Relaxed point defects in AgAlSTe (I212121)

Each is one defect in a periodic cell, named by the atoms that it adds and removes. Nearby atoms may have rearranged, and its site needn't be the most stable one. Unless it was free, the lattice is the bulk crystal's, which may come from another functional.

One S vacancy (Ag12Al12S11Te12, charge +2), loosely relaxed in r2SCAN:
47
Lattice="9.4304 2.9453 5.5382 9.4304 -2.9453 -5.5382 0 11.781 0" pbc="T T T"
Ag 9.046 6.728 -4.113
Ag 9.413 1.468 -3.693
S 7.327 0.099 -2.907
S 11.336 2.949 -2.774
S 4.893 2.951 -2.773
S 13.906 5.821 -2.825
S 4.953 8.84 -2.772
S 13.903 0.07 -2.721
S 7.326 5.798 -2.642
Ag 9.405 4.422 -1.85
Ag 15.847 4.441 -1.658
Ag 3.093 4.562 -1.675
Ag 15.876 10.401 -1.69
Ag 3.166 10.5 -1.749
Al 6.193 1.521 -1.577
Al 12.567 1.521 -1.544
Al 6.195 7.419 -1.515
Ag 9.038 10.942 -1.434
Al 12.974 6.752 -1.066
Te 7.891 2.839 -0.085
Te 14.167 2.882 -0.051
Te 7.932 8.758 -0.12
Te 14.167 8.769 -0.087
Te 11.113 0.014 0.005
Te 1.47 2.97 -0.01
Te 4.743 5.94 0.041
Te 10.901 5.872 -0.007
Te 1.687 8.818 -0.019
Te 4.744 0.065 0.076
Te 17.372 0.08 0.107
Te 17.328 5.994 0.073
Al 3.547 2.083 1.054
Al 9.437 1.419 1.478
Al 15.631 1.418 1.506
Al 3.145 7.314 1.532
Al 9.415 7.394 1.549
Al 15.628 7.318 1.565
Ag 12.534 4.291 1.657
Ag 6.413 4.38 1.654
Ag 12.603 10.126 1.742
Ag 6.446 10.216 1.688
S 10.608 2.911 2.747
S 8.214 5.889 2.763
S 10.603 8.875 2.77
S 8.205 11.784 2.765
Al 9.419 4.386 3.975
Al 9.437 10.363 4.047

One S vacancy (Ag12Al12S11Te12, charge -2), relaxed in r2SCAN:
47
Lattice="9.4304 2.9453 5.5382 9.4304 -2.9453 -5.5382 0 11.781 0" pbc="T T T"
Al 12.149 -1.31 -3.899
Ag 9.407 1.301 -3.933
Ag 10.605 7.832 -3.678
S 7.442 5.867 -2.855
S 13.755 0.063 -2.784
S 4.964 2.95 -2.774
S 11.288 2.947 -2.774
S 13.716 5.856 -2.768
S 5.064 8.841 -2.777
S 7.449 0.033 -2.697
Ag 10.712 9.739 -1.877
Ag 15.653 4.541 -1.695
Ag 3.231 10.407 -1.704
Ag 9.402 4.607 -1.621
Al 12.098 7.207 -1.636
Al 6.341 7.376 -1.588
Al 6.166 1.472 -1.529
Al 12.546 1.494 -1.536
Ag 15.685 10.479 -1.456
Te 1.619 3.09 -0.331
Te 8.06 8.812 -0.234
Te 7.838 2.859 -0.06
Te 13.99 8.638 -0.142
Te 1.572 8.783 -0.058
Te 10.992 0.043 0.018
Te 14.18 2.836 0.016
Te 4.749 5.998 -0.024
Te 17.265 5.986 0.043
Te 4.577 0.2 0.127
Te 17.498 11.807 0.227
Te 11.044 5.738 0.339
Al 9.298 1.394 1.528
Al 3.111 7.342 1.523
Al 9.334 7.311 1.517
Al 15.589 7.373 1.513
Ag 6.248 10.129 1.453
Al 15.78 1.468 1.58
Ag 6.255 4.322 1.684
Ag 12.655 10.227 1.689
Ag 12.603 4.034 1.954
S 10.461 8.951 2.671
S 8.045 5.899 2.778
S 7.995 11.785 2.761
S 10.461 2.83 2.853
Ag 12.59 7.744 3.589
Al 9.343 4.471 4.015
Al 9.292 10.387 3.988

One S vacancy (Ag12Al12S11Te12, charge -1, atomic moments summing to 0.5 μB), relaxed in r2SCAN:
47
Lattice="9.4304 2.9453 5.5382 9.4304 -2.9453 -5.5382 0 11.781 0" pbc="T T T"
Ag 9.338 1.342 -3.879
Ag 10.644 7.963 -3.773
S 7.407 5.869 -2.871
S 13.742 0.007 -2.757
S 4.903 2.948 -2.773
S 11.29 2.947 -2.775
S 13.72 5.898 -2.796
S 5.029 8.841 -2.774
S 7.411 0.026 -2.678
Ag 3.124 4.709 -1.793
Ag 10.696 9.678 -1.786
Ag 15.658 4.539 -1.717
Ag 9.325 4.554 -1.661
Al 12.236 7.3 -1.664
Ag 3.167 10.406 -1.707
Al 6.323 7.381 -1.594
Al 6.13 1.479 -1.534
Al 12.545 1.495 -1.547
Ag 15.747 10.449 -1.474
Te 1.577 3.017 -0.161
Te 8.074 8.818 -0.246
Te 14.01 8.693 -0.134
Te 10.981 0.054 -0.011
Te 14.201 2.831 -0.027
Te 7.796 2.859 -0.048
Te 4.768 6.004 0.014
Te 17.237 5.98 0.039
Te 1.551 8.78 -0.016
Te 4.596 0.135 0.127
Te 11.009 5.813 0.161
Te 17.511 11.8 0.235
Al 9.305 1.415 1.506
Al 3.11 7.342 1.531
Al 9.359 7.329 1.507
Al 15.56 7.358 1.519
Ag 6.319 10.146 1.48
Al 2.838 1.541 1.65
Al 15.76 1.459 1.583
Ag 6.246 4.322 1.715
Ag 12.602 10.226 1.694
Ag 12.569 4.126 1.789
S 10.511 8.908 2.727
S 10.51 2.873 2.791
S 8.101 5.895 2.772
S 8.048 11.784 2.762
Al 9.365 4.45 4.019
Al 9.305 10.366 4.01

One Te vacancy (Ag12Al12S12Te11, charge +2), loosely relaxed in r2SCAN:
47
Lattice="9.4304 2.9453 5.5382 9.4304 -2.9453 -5.5382 0 11.781 0" pbc="T T T"
Ag 9.477 6.992 -3.766
Ag 9.207 1.884 -3.341
S 11.404 2.894 -2.765
S 4.971 2.969 -2.828
S 7.43 5.867 -2.771
S 13.75 5.922 -2.819
S 5.039 8.83 -2.754
S 7.451 0.047 -2.725
S 13.929 0.087 -2.741
S 11.343 8.856 -2.731
Ag 9.46 4.529 -1.792
Ag 9.361 10.393 -1.667
Al 6.213 1.555 -1.555
Ag 15.57 4.627 -1.623
Ag 15.968 10.517 -1.574
Al 12.593 1.463 -1.474
Al 6.233 7.34 -1.514
Al 12.564 7.357 -1.501
Te 4.559 0.151 -0.105
Te 7.928 2.844 -0.088
Te 1.633 8.717 -0.065
Te 14.232 8.793 -0.088
Te 14.172 2.862 0.015
Te 11.014 5.924 0.024
Te 17.343 5.92 0.031
Te 7.829 8.769 -0.043
Te 11.063 11.765 0.007
Te 4.761 5.86 0.061
Te 17.539 0.167 0.229
Al 9.412 1.347 1.452
Al 3.165 7.314 1.515
Al 15.706 7.331 1.48
Al 9.414 7.372 1.476
Al 15.702 1.476 1.579
Ag 6.198 10.313 1.568
Ag 12.542 4.282 1.706
Ag 6.577 4.418 1.705
Ag 12.632 10.191 1.704
Al 3.548 1.24 1.954
S 10.518 2.917 2.684
S 8.14 11.744 2.732
S 10.613 8.804 2.771
S 8.139 6.081 2.895
Al 8.819 4.086 3.513
Ag 12.763 7.773 3.486
Ag 12.521 13.238 3.72
Al 9.403 10.31 3.993

One Te vacancy (Ag12Al12S12Te11, charge -2), relaxed in r2SCAN:
47
Lattice="9.4304 2.9453 5.5382 9.4304 -2.9453 -5.5382 0 11.781 0" pbc="T T T"
Ag 9.441 7.483 -3.802
Al 12.191 -1.211 -3.535
S 11.375 2.954 -2.769
S 13.938 5.805 -2.769
S 5.013 8.774 -2.821
S 7.554 5.895 -2.714
Ag 9.877 -0.221 -2.557
S 7.322 0.041 -2.593
S 5.009 3.067 -2.646
S 13.85 0.029 -2.507
S 11.403 8.683 -2.531
Ag 9.513 4.344 -1.583
Ag 3.289 10.298 -1.561
Ag 15.863 4.428 -1.513
Al 12.719 7.243 -1.489
Al 6.236 7.334 -1.506
Al 6.115 1.522 -1.418
Al 12.554 1.552 -1.439
Ag 15.944 10.493 -1.386
Te 4.451 5.889 -0.199
Te 7.862 8.915 -0.208
Te 10.918 0.089 0.029
Te 14.299 8.686 0.02
Te 1.549 8.793 0.044
Te 17.518 0.444 0.077
Te 7.802 2.864 0.069
Te 14.133 2.936 0.111
Te 11.019 5.996 0.097
Te 4.387 0.391 0.166
Te 17.524 5.792 0.254
Ag 1.102 2.812 0.409
Al 9.284 7.492 1.431
Ag 6.15 10.409 1.415
Ag 6.025 4.43 1.541
Al 9.337 1.432 1.631
Al 15.699 1.505 1.633
Al 3.17 7.345 1.552
Al 15.83 7.281 1.618
Ag 12.529 10.177 1.575
Ag 12.557 4.427 1.831
S 8.059 5.933 2.545
S 10.587 2.886 2.82
S 10.561 8.86 2.756
S 8.093 11.731 2.849
Al 9.678 4.797 3.74
Ag 11.723 6.533 3.67
Al 9.365 10.277 4.093

One Te vacancy (Ag12Al12S12Te11, charge +1, atomic moments summing to 0.5 μB), loosely relaxed in r2SCAN:
47
Lattice="9.4304 2.9453 5.5382 9.4304 -2.9453 -5.5382 0 11.781 0" pbc="T T T"
Ag 9.429 6.938 -3.793
Ag 9.12 1.922 -3.242
S 4.919 3.002 -2.886
S 13.817 5.901 -2.812
S 7.355 0.072 -2.697
S 13.803 0.057 -2.726
S 11.385 2.94 -2.747
S 7.414 5.835 -2.723
S 5.016 8.8 -2.745
S 11.343 8.762 -2.681
Ag 9.519 4.636 -1.759
Ag 15.646 4.512 -1.676
Ag 9.33 10.395 -1.728
Al 6.152 1.619 -1.572
Al 12.536 1.464 -1.468
Al 6.237 7.339 -1.488
Al 12.665 7.353 -1.482
Te 7.959 2.85 -0.183
Te 14.358 8.885 -0.184
Te 4.518 0.181 -0.117
Te 1.656 8.729 -0.067
Te 14.195 2.818 0.003
Te 17.344 5.901 0.034
Te 7.849 8.778 -0.04
Te 11.014 11.746 -0.005
Te 4.792 5.837 0.107
Te 11.105 5.96 0.07
Te 17.773 0.349 0.436
Al 9.363 1.343 1.464
Al 3.185 7.325 1.526
Al 9.44 7.372 1.495
Al 15.703 7.351 1.458
Ag 6.185 10.38 1.518
Al 15.71 1.431 1.598
Ag 12.668 10.17 1.595
Ag 12.494 4.111 1.713
Ag 6.503 4.201 1.731
Al 3.47 1.194 1.984
S 10.437 2.895 2.711
S 10.657 8.855 2.732
S 8.182 6.077 2.841
S 8.132 11.726 2.763
Al 8.548 3.919 3.42
Ag 12.804 7.832 3.505
Ag 12.495 13.286 3.655
Al 9.417 10.299 4.003
Ag 6.778 13.74 3.968

One Te vacancy (Ag12Al12S12Te11, charge -1, atomic moments summing to 0.5 μB), relaxed in r2SCAN:
47
Lattice="9.4304 2.9453 5.5382 9.4304 -2.9453 -5.5382 0 11.781 0" pbc="T T T"
Ag 10.182 -0.313 -4.701
Ag 9.346 7.398 -3.885
S 11.365 2.928 -2.857
S 7.478 0.051 -2.763
S 13.889 5.882 -2.794
S 5.038 8.814 -2.837
S 7.556 5.895 -2.735
S 11.426 8.807 -2.731
S 13.841 0.077 -2.642
S 5.086 3.056 -2.646
Ag 9.496 10.414 -1.907
Ag 9.577 4.338 -1.632
Al 6.216 7.319 -1.561
Ag 3.251 10.318 -1.634
Al 6.298 1.528 -1.516
Al 12.565 1.58 -1.501
Ag 15.791 4.482 -1.524
Al 12.68 7.354 -1.532
Ag 15.879 10.452 -1.525
Te 4.463 5.887 -0.205
Te 7.805 8.858 -0.126
Te 10.969 0.12 0.003
Te 4.575 0.318 0.035
Te 17.445 0.406 0.022
Te 7.877 2.907 0.048
Te 11.014 6.052 0.022
Te 14.278 8.737 0.009
Te 1.577 8.821 0.016
Te 14.055 3 0.112
Te 17.52 5.824 0.197
Ag 6.118 4.493 1.516
Al 3.173 7.367 1.527
Al 9.337 7.473 1.469
Ag 6.237 10.449 1.546
Al 9.431 1.507 1.613
Al 15.665 1.552 1.573
Al 15.829 7.293 1.573
Ag 12.519 10.236 1.592
Al 2.985 1.711 1.669
Ag 12.536 4.682 1.924
S 8.091 5.959 2.612
S 10.649 2.995 2.832
S 10.62 8.824 2.802
S 8.19 11.784 2.819
Al 9.635 4.791 3.859
Al 9.404 10.299 4.079
Ag 11.46 6.686 4.217

One Ag vacancy (Ag11Al12S12Te12, charge -1), loosely relaxed in r2SCAN:
47
Lattice="9.4304 2.9453 5.5382 9.4304 -2.9453 -5.5382 0 11.781 0" pbc="T T T"
Ag 9.391 1.354 -3.843
Ag 9.502 7.338 -3.804
S 13.753 -0.006 -2.761
S 11.319 2.941 -2.775
S 5.011 2.988 -2.757
S 7.495 5.909 -2.759
S 13.821 5.856 -2.769
S 5.036 8.826 -2.777
S 7.462 0.012 -2.72
S 11.351 8.815 -2.699
Ag 15.744 4.43 -1.664
Ag 9.448 4.512 -1.663
Ag 3.163 10.384 -1.692
Ag 15.737 10.423 -1.663
Al 6.257 1.505 -1.558
Ag 3.117 4.512 -1.64
Al 12.609 7.359 -1.551
Al 12.484 1.428 -1.514
Al 6.327 7.43 -1.507
Te 10.83 -0.027 -0.159
Te 8.051 8.853 -0.185
Te 4.754 0.068 0.036
Te 1.6 2.839 0
Te 14.133 2.82 -0.022
Te 7.866 2.894 -0.016
Te 11.074 5.95 0.047
Te 4.776 5.973 0.023
Te 17.309 5.97 0.032
Te 1.599 8.759 -0.014
Te 14.174 8.777 -0.003
Te 17.336 0.087 0.056
Al 9.426 1.414 1.486
Al 3.145 7.333 1.546
Al 9.407 7.386 1.485
Al 3.125 1.405 1.586
Al 15.717 1.488 1.584
Al 15.708 7.376 1.558
Ag 6.361 10.115 1.581
Ag 12.508 10.387 1.558
Ag 6.279 4.322 1.715
Ag 12.591 4.304 1.716
S 8.208 5.9 2.749
S 10.608 2.91 2.757
S 10.63 8.841 2.762
S 8.171 11.783 2.772
Al 9.423 4.424 3.993
Al 9.415 10.323 3.991

One Al vacancy (Ag12Al11S12Te12, charge -3), loosely relaxed in r2SCAN:
47
Lattice="9.4304 2.9453 5.5382 9.4304 -2.9453 -5.5382 0 11.781 0" pbc="T T T"
Ag 9.247 1.501 -3.939
Ag 9.565 7.08 -3.863
S 13.78 0.016 -2.777
S 4.949 2.915 -2.772
S 11.433 2.942 -2.793
S 7.352 5.906 -2.826
S 13.891 5.928 -2.76
S 11.349 8.836 -2.755
S 7.458 -0.039 -2.698
S 4.983 8.828 -2.733
Ag 9.461 4.591 -2.039
Ag 3.134 4.509 -1.746
Al 6.245 1.508 -1.551
Al 12.632 7.383 -1.559
Ag 9.458 10.364 -1.552
Al 12.573 1.491 -1.522
Ag 15.827 4.584 -1.475
Al 6.231 7.368 -1.529
Ag 2.979 10.304 -1.389
Te 7.947 2.965 -0.216
Te 11.012 5.91 -0.123
Te 1.5 8.479 -0.073
Te 14.197 8.802 -0.057
Te 4.744 0.082 0.032
Te 14.232 2.83 -0.009
Te 17.396 6.194 -0.019
Te 7.892 8.678 0.009
Te 11.041 0.132 0.088
Te 1.563 2.901 0.056
Te 4.754 5.94 0.062
Te 17.366 11.816 0.13
Al 9.3 1.526 1.535
Al 15.675 7.25 1.479
Al 3.171 7.459 1.528
Al 15.71 1.402 1.614
Al 3.128 1.463 1.553
Ag 6.398 4.329 1.643
Ag 12.537 4.328 1.604
Al 9.538 7.293 1.574
Ag 12.424 9.982 1.678
Ag 6.488 10.37 1.728
S 10.613 2.979 2.768
S 8.206 5.851 2.792
S 10.614 8.697 2.831
S 8.133 11.969 2.773
Ag 6.363 13.457 3.713
Al 9.422 4.419 4.054

One Al vacancy (Ag12Al11S12Te12, charge -2, atomic moments summing to 0.6 μB), relaxed in r2SCAN:
47
Lattice="9.4304 2.9453 5.5382 9.4304 -2.9453 -5.5382 0 11.781 0" pbc="T T T"
Ag 9.311 1.393 -3.874
Ag 9.565 7.179 -3.795
S 13.78 0.019 -2.789
S 5.023 2.916 -2.827
S 11.378 2.915 -2.752
S 13.849 5.906 -2.807
S 7.393 5.957 -2.786
S 7.481 -0.035 -2.696
S 11.364 8.833 -2.737
S 4.966 8.859 -2.742
Ag 9.437 4.582 -1.916
Ag 3.166 4.473 -1.813
Ag 15.902 4.651 -1.565
Al 6.24 1.486 -1.548
Al 12.597 1.492 -1.509
Al 6.22 7.42 -1.515
Al 12.639 7.361 -1.55
Ag 2.88 10.217 -1.51
Ag 9.496 10.368 -1.545
Te 7.905 2.941 -0.17
Te 11.021 5.921 -0.083
Te 14.243 8.788 -0.08
Te 4.662 0.023 -0.034
Te 1.599 2.893 0.02
Te 14.271 2.898 -0.039
Te 4.716 5.958 0.029
Te 17.559 6.209 0.041
Te 1.332 8.438 -0.014
Te 7.894 8.71 0.019
Te 11.074 0.135 0.113
Te 17.348 11.825 0.122
Al 3.133 1.453 1.546
Al 9.293 1.494 1.545
Al 15.743 7.328 1.508
Al 3.11 7.386 1.546
Al 15.708 1.431 1.601
Ag 12.536 4.317 1.614
Ag 6.369 4.377 1.638
Al 9.53 7.315 1.58
Ag 12.395 9.887 1.606
Ag 6.458 10.44 1.663
S 10.602 2.963 2.773
S 8.199 5.868 2.796
S 8.127 11.939 2.795
S 10.614 8.696 2.859
Ag 6.371 13.472 3.688
Al 9.415 4.422 4.06

One interstitial S atom (Ag12Al12S13Te12, charge -2), loosely relaxed in r2SCAN:
49
Lattice="9.4304 2.9453 5.5382 9.4304 -2.9453 -5.5382 0 11.781 0" pbc="T T T"
Ag 9.358 7.051 -3.844
Ag 9.562 1.018 -3.677
S 11.27 8.809 -2.871
S 13.788 -0.027 -2.762
S 11.346 2.935 -2.798
S 5.093 3.064 -2.837
S 5.04 8.811 -2.823
S 13.731 5.927 -2.706
S 7.393 -0.031 -2.627
S 7.397 5.798 -2.463
Ag 3.245 4.705 -1.852
Ag 9.559 4.574 -1.797
Ag 9.533 10.433 -1.756
Ag 3.214 10.462 -1.795
Ag 15.68 4.467 -1.75
Ag 15.855 10.294 -1.67
Al 12.592 1.488 -1.564
Al 6.236 1.608 -1.562
Al 6.264 7.425 -1.485
Al 12.472 7.428 -1.507
Te 1.757 2.934 -0.123
Te 7.95 2.936 -0.119
Te 1.776 8.74 -0.13
S 17.217 8.735 -0.05
Te 7.912 8.844 -0.062
Te 4.762 0.115 -0.002
Te 11.087 0.093 0.001
Te 14.111 2.899 -0.005
Te 17.375 0.305 0.057
Te 4.791 5.974 0.105
Te 10.998 5.965 0.077
Te 13.932 8.788 0.075
Te 17.384 5.452 0.154
Al 15.959 7.429 1.297
Al 3.135 1.452 1.525
Al 9.423 1.486 1.455
Al 3.154 7.378 1.54
Al 15.678 1.515 1.552
Al 9.391 7.417 1.554
Ag 6.309 4.231 1.654
Ag 6.201 10.176 1.657
Ag 12.652 4.438 1.807
Ag 12.372 10.141 1.854
S 8.242 11.679 2.426
S 10.603 2.974 2.748
S 8.165 5.88 2.684
S 10.456 8.864 2.909
Al 9.45 4.533 3.975
Al 9.116 10.375 4.245

One interstitial S atom (Ag12Al12S13Te12, charge -1, atomic moments summing to 0.7 μB), loosely relaxed in r2SCAN:
49
Lattice="9.4304 2.9453 5.5382 9.4304 -2.9453 -5.5382 0 11.781 0" pbc="T T T"
Ag 9.368 7.052 -3.851
Ag 9.525 0.992 -3.689
S 11.276 8.804 -2.871
S 11.342 2.904 -2.802
S 5.085 3.067 -2.825
S 5.03 8.811 -2.82
S 13.804 -0.047 -2.739
S 13.744 5.901 -2.738
S 7.391 -0.023 -2.631
S 7.447 5.803 -2.477
Ag 3.214 4.687 -1.842
Ag 9.539 10.438 -1.754
Ag 3.188 10.453 -1.789
Ag 9.591 4.53 -1.737
Ag 15.705 4.462 -1.747
Al 6.234 1.608 -1.552
Al 12.49 7.4 -1.56
Ag 15.805 10.27 -1.593
Al 12.599 1.481 -1.548
Al 6.273 7.428 -1.498
Te 1.75 2.935 -0.106
Te 7.928 2.938 -0.091
Te 1.714 8.731 -0.103
Te 7.924 8.842 -0.079
Te 4.748 0.106 -0.012
Te 11.078 0.089 0.02
Te 14.12 2.919 -0.009
Te 13.995 8.748 0.038
S 17.209 8.799 -0.031
Te 17.373 0.327 0.053
Te 17.399 5.512 0.143
Te 4.778 5.983 0.073
Te 11.041 5.99 0.081
Al 15.95 7.405 1.352
Al 3.142 1.451 1.52
Al 9.413 1.492 1.466
Al 3.142 7.344 1.546
Al 9.402 7.427 1.535
Al 15.665 1.525 1.556
Ag 6.197 10.15 1.61
Ag 6.29 4.264 1.667
Ag 12.647 4.418 1.81
Ag 12.427 10.16 1.823
S 8.176 11.709 2.461
S 8.176 5.905 2.683
S 10.598 2.973 2.754
S 10.482 8.893 2.868
Al 9.457 4.548 3.967
Al 9.117 10.381 4.185

One interstitial Te atom (Ag12Al12S12Te13, charge -2), loosely relaxed in r2SCAN:
49
Lattice="9.4304 2.9453 5.5382 9.4304 -2.9453 -5.5382 0 11.781 0" pbc="T T T"
Ag 9.306 1.102 -4.024
Ag 9.94 7.798 -4.045
Al 12.252 4.708 -3.623
S 11.6 2.574 -2.951
S 5.005 8.904 -2.773
S 14.093 0.083 -2.715
S 5.103 2.69 -2.675
S 7.155 5.924 -2.683
S 11.644 9.12 -2.66
S 7.609 -0.128 -2.59
S 13.931 5.917 -2.592
Ag 9.265 3.337 -2.304
Te 10.379 5.887 -2.059
Ag 3.217 4.726 -1.879
Ag 3.308 10.601 -1.829
Ag 9.624 10.256 -1.56
Al 12.748 1.413 -1.456
Ag 15.891 4.665 -1.452
Al 6.111 7.404 -1.47
Ag 15.811 10.364 -1.512
Al 6.421 1.43 -1.433
Al 12.496 7.271 -1.383
Te 1.759 8.938 -0.234
Te 1.76 2.932 -0.097
Te 7.928 2.965 0.022
Te 7.947 8.651 -0.031
Te 14.177 8.803 0.002
Te 4.838 0.062 0.108
Te 14.267 2.915 0.056
Te 4.495 6.207 0.105
Te 11.112 0.099 0.157
Te 17.364 0.119 0.152
Te 17.354 6.19 0.343
Te 11.65 6.465 1.224
Ag 6.249 4.67 1.495
Al 9.376 1.464 1.57
Al 3.371 1.643 1.571
Al 15.753 1.476 1.652
Ag 12.398 3.908 1.719
Ag 6.359 10.084 1.692
Al 9.343 7.421 1.791
Al 15.448 7.367 1.769
Ag 12.503 10.085 1.863
S 8.024 11.861 2.749
S 10.464 2.886 2.936
S 8.066 5.925 2.919
S 10.297 9.081 2.983
Al 9.401 4.512 4.106
Al 9.261 10.617 4.179

One interstitial Te atom (Ag12Al12S12Te13, charge -1, atomic moments summing to 0.6 μB), loosely relaxed in r2SCAN:
49
Lattice="9.4304 2.9453 5.5382 9.4304 -2.9453 -5.5382 0 11.781 0" pbc="T T T"
Ag 9.319 1.062 -3.975
Ag 9.815 7.812 -3.961
Al 12.375 4.631 -3.638
S 11.607 2.573 -2.933
S 14.106 0.071 -2.704
S 5.05 2.808 -2.683
S 7.206 5.976 -2.723
S 4.959 8.909 -2.748
S 11.614 9.14 -2.683
S 7.53 -0.072 -2.59
S 13.986 5.94 -2.636
Ag 9.268 3.338 -2.307
Te 10.427 5.888 -2.003
Ag 3.249 10.536 -1.72
Ag 9.58 10.337 -1.597
Ag 15.891 4.647 -1.454
Al 12.572 7.348 -1.496
Al 6.123 7.42 -1.48
Ag 15.832 10.326 -1.518
Al 12.76 1.4 -1.445
Al 6.361 1.506 -1.434
Te 1.747 2.938 -0.097
Te 7.953 8.684 -0.056
Te 1.69 8.934 -0.061
Te 7.933 2.988 0.023
Te 14.169 8.811 0.017
Te 4.829 0.091 0.1
Te 11.11 0.093 0.149
Te 14.241 2.94 0.059
Te 4.515 6.177 0.078
Te 17.311 0.155 0.153
Te 17.379 6.144 0.336
Te 11.528 6.304 0.988
Ag 6.26 4.671 1.527
Al 9.383 1.46 1.567
Al 3.373 1.664 1.562
Al 15.695 1.5 1.666
Al 9.341 7.423 1.748
Al 15.519 7.394 1.726
Ag 6.409 10.149 1.672
Ag 12.423 3.857 1.818
Ag 12.504 10.075 1.854
S 8.089 11.824 2.785
S 8.083 5.941 2.91
S 10.455 2.861 2.975
S 10.397 9.017 2.97
Ag 12.624 7.588 3.629
Al 9.388 4.512 4.112
Al 9.326 10.543 4.186

One interstitial Ag atom (Ag13Al12S12Te12, charge +1), relaxed in r2SCAN:
49
Lattice="9.4304 2.9453 5.5382 9.4304 -2.9453 -5.5382 0 11.781 0" pbc="T T T"
Ag 9.574 1.445 -3.863
Ag 9.544 7.155 -3.82
S 13.781 -0.013 -2.771
S 11.362 2.979 -2.761
S 7.506 5.893 -2.773
S 13.778 5.862 -2.782
S 11.353 8.815 -2.775
S 7.651 0.094 -2.724
S 5.079 2.889 -2.739
S 5.189 8.985 -2.676
Ag 3.239 4.462 -1.717
Ag 15.762 4.54 -1.726
Ag 9.486 4.557 -1.71
Ag 9.497 10.306 -1.695
Ag 3.179 10.503 -1.672
Al 12.589 1.509 -1.564
Al 12.534 7.312 -1.569
Ag 15.788 10.482 -1.613
Al 6.352 1.49 -1.478
Al 6.331 7.381 -1.521
Te 14.254 8.625 -0.065
Te 1.67 8.745 -0.091
Te 11.031 0.089 0.026
Te 14.274 2.844 -0.029
Te 1.664 2.867 -0.042
Te 7.964 2.904 -0.02
Te 4.795 5.937 0
Te 7.938 8.743 -0.001
Te 4.842 0.039 0.072
Te 11.08 5.916 0.082
Te 17.334 5.935 0.058
Te 17.435 11.843 0.119
Ag 13.931 11.462 0.438
Ag 12.144 9.601 1.413
Al 3.171 1.421 1.513
Al 3.175 7.325 1.491
Al 9.421 1.471 1.585
Al 15.903 1.549 1.622
Al 9.369 7.243 1.56
Al 15.766 7.284 1.613
Ag 6.306 4.286 1.683
Ag 12.67 4.258 1.708
Ag 6.354 10.155 1.747
S 10.655 2.95 2.771
S 8.137 5.812 2.802
S 8.165 11.8 2.799
S 10.489 8.676 2.926
Al 9.457 4.425 4.018
Al 9.382 10.338 4.042

One interstitial Al atom (Ag12Al13S12Te12, charge +3), loosely relaxed in r2SCAN:
49
Lattice="9.4304 2.9453 5.5382 9.4304 -2.9453 -5.5382 0 11.781 0" pbc="T T T"
Ag 9.787 7.54 -4.319
Ag 9.373 1.467 -3.751
S 7.399 5.912 -3.034
S 11.314 2.936 -2.774
S 13.77 5.86 -2.808
S 4.981 8.869 -2.769
S 11.27 8.864 -2.773
S 7.461 0.041 -2.746
S 13.741 0.03 -2.71
S 4.924 2.789 -2.68
Ag 9.302 4.397 -1.783
Ag 3.129 4.393 -1.655
Ag 15.808 4.646 -1.72
Al 12.435 7.26 -1.652
Ag 3.22 10.519 -1.653
Ag 9.413 10.476 -1.688
Al 6.251 7.43 -1.57
Al 12.527 1.531 -1.475
Al 6.252 1.43 -1.41
Ag 15.322 10.526 -1.232
Te 14.234 2.942 -0.082
Te 10.956 5.838 -0.075
Te 4.773 5.907 -0.051
Te 1.733 8.637 -0.127
Te 7.894 8.778 -0.073
Te 17.273 0.192 0.009
Te 7.83 2.9 0.04
Te 17.335 6.159 0.046
Te 13.997 8.578 0.039
Al 17.25 9.098 -0.019
Te 10.984 0.093 0.075
Te 1.518 2.921 0.059
Te 4.781 11.806 0.189
Al 9.4 7.28 1.424
Al 3.122 1.486 1.553
Al 9.41 1.519 1.585
Al 15.598 1.558 1.623
Ag 12.528 4.256 1.626
Al 3.208 7.246 1.556
Al 15.494 7.2 1.671
Ag 12.609 10.336 1.675
Ag 6.26 4.391 1.756
Ag 6.397 10.147 1.789
S 10.721 8.703 2.636
S 10.647 2.948 2.829
S 8.159 5.932 2.769
S 8.238 11.777 3.012
Al 9.484 4.527 3.928
Al 9.626 10.176 3.853

One interstitial Al atom (Ag12Al13S12Te12, charge +2, atomic moments summing to 0.6 μB), relaxed in r2SCAN:
49
Lattice="9.4304 2.9453 5.5382 9.4304 -2.9453 -5.5382 0 11.781 0" pbc="T T T"
Ag 9.821 7.629 -4.285
Ag 9.414 1.375 -3.76
S 7.409 5.872 -2.898
S 13.737 0.076 -2.764
S 11.282 2.953 -2.771
S 13.755 5.872 -2.812
S 4.996 8.844 -2.764
S 7.439 0.027 -2.727
S 4.944 2.827 -2.698
S 11.315 8.9 -2.72
Ag 3.131 4.429 -1.679
Ag 9.309 4.43 -1.746
Ag 15.756 4.578 -1.749
Ag 3.2 10.485 -1.673
Ag 9.401 10.472 -1.672
Al 12.475 7.287 -1.607
Al 6.252 7.382 -1.556
Al 12.513 1.535 -1.506
Al 6.236 1.449 -1.427
Ag 15.317 10.603 -1.266
Te 14.188 2.926 -0.067
Te 10.97 5.865 -0.052
Te 1.691 8.654 -0.127
Te 7.885 8.762 -0.075
Te 17.278 0.255 0.012
Te 1.563 2.89 0.021
Te 7.85 2.872 0.032
Te 4.746 5.92 -0.017
Al 17.27 9.164 -0.011
Te 11.013 0.083 0.055
Te 17.332 5.962 0.05
Te 14.039 8.602 0.053
Te 4.768 11.794 0.158
Al 9.414 7.311 1.44
Al 3.142 1.483 1.55
Al 9.409 1.466 1.567
Al 15.59 1.551 1.623
Al 15.594 7.194 1.629
Al 3.163 7.275 1.551
Ag 12.53 4.285 1.66
Ag 6.295 4.4 1.712
Ag 12.603 10.315 1.693
Ag 6.39 10.148 1.779
S 8.176 5.927 2.747
S 10.688 8.741 2.674
S 10.631 2.929 2.806
S 8.221 11.759 2.904
Al 9.483 4.517 3.914
Al 9.515 10.171 3.913
